Relaxed point defects in Y6AgBi2 (P-62m)

Each is one defect in a periodic cell, named by the atoms that it adds and removes. Nearby atoms may have rearranged, and its site needn't be the most stable one. Unless it was free, the lattice is the bulk crystal's, which may come from another functional.

One Bi vacancy (Ag6Bi11Y36, net moment 30.4 μB), relaxed in r2SCAN:
53
Lattice="8.4318 0 -8.5642 -4.2159 7.3021 -8.5642 4.2159 7.3021 8.5642" pbc="T T T"
Y 0.779 7.308 -12.857
Ag 4.215 7.322 -12.851
Y 5.95 10.24 -12.852
Y 5.927 4.344 -12.848
Y 3.182 5.525 -10.701
Y 6.297 7.299 -10.693
Y 3.195 9.102 -10.721
Ag 8.412 0.021 -8.56
Y 5.898 4.335 -8.558
Y 0.799 7.301 -8.551
Ag 4.244 7.308 -8.56
Y 5.94 10.277 -8.567
Y 7.422 1.895 -6.423
Bi 4.186 2.39 -6.424
Bi 0 4.868 -6.414
Y 3.221 5.491 -6.426
Y 6.362 7.23 -6.423
Y -2.15 7.346 -6.426
Y 3.229 9.068 -6.422
Bi 0.053 9.732 -6.424
Bi 8.409 9.784 -6.424
Bi 4.216 12.17 -6.434
Y 7.396 12.867 -6.422
Y 1.706 2.961 -4.284
Y 5.893 4.331 -4.288
Y 0.799 7.299 -4.284
Ag 4.233 7.293 -4.287
Y 9.236 7.335 -4.288
Y 5.94 10.276 -4.292
Y 1.713 11.625 -4.292
Bi 8.432 4.868 -2.183
Y 6.285 7.286 -2.157
Bi 4.219 2.421 -2.141
Bi 0 4.868 -2.106
Y 3.172 5.502 -2.129
Y 3.194 9.086 -2.137
Bi 0.01 9.746 -2.141
Bi 8.419 9.74 -2.141
Bi 4.216 12.17 -2.139
Y 1.729 2.94 0.006
Y 5.93 4.322 -0.002
Y 0.805 7.329 0.006
Ag 4.207 7.274 0.004
Y 9.21 7.308 -0.002
Y 5.924 10.262 0.013
Y 1.71 11.645 0.013
Y 3.08 5.48 2.142
Y 6.239 7.273 2.142
Y 3.145 9.069 2.139
Ag 4.199 7.292 4.277
Y 3.168 5.518 6.407
Y 6.272 7.295 6.427
Y 3.178 9.106 6.435
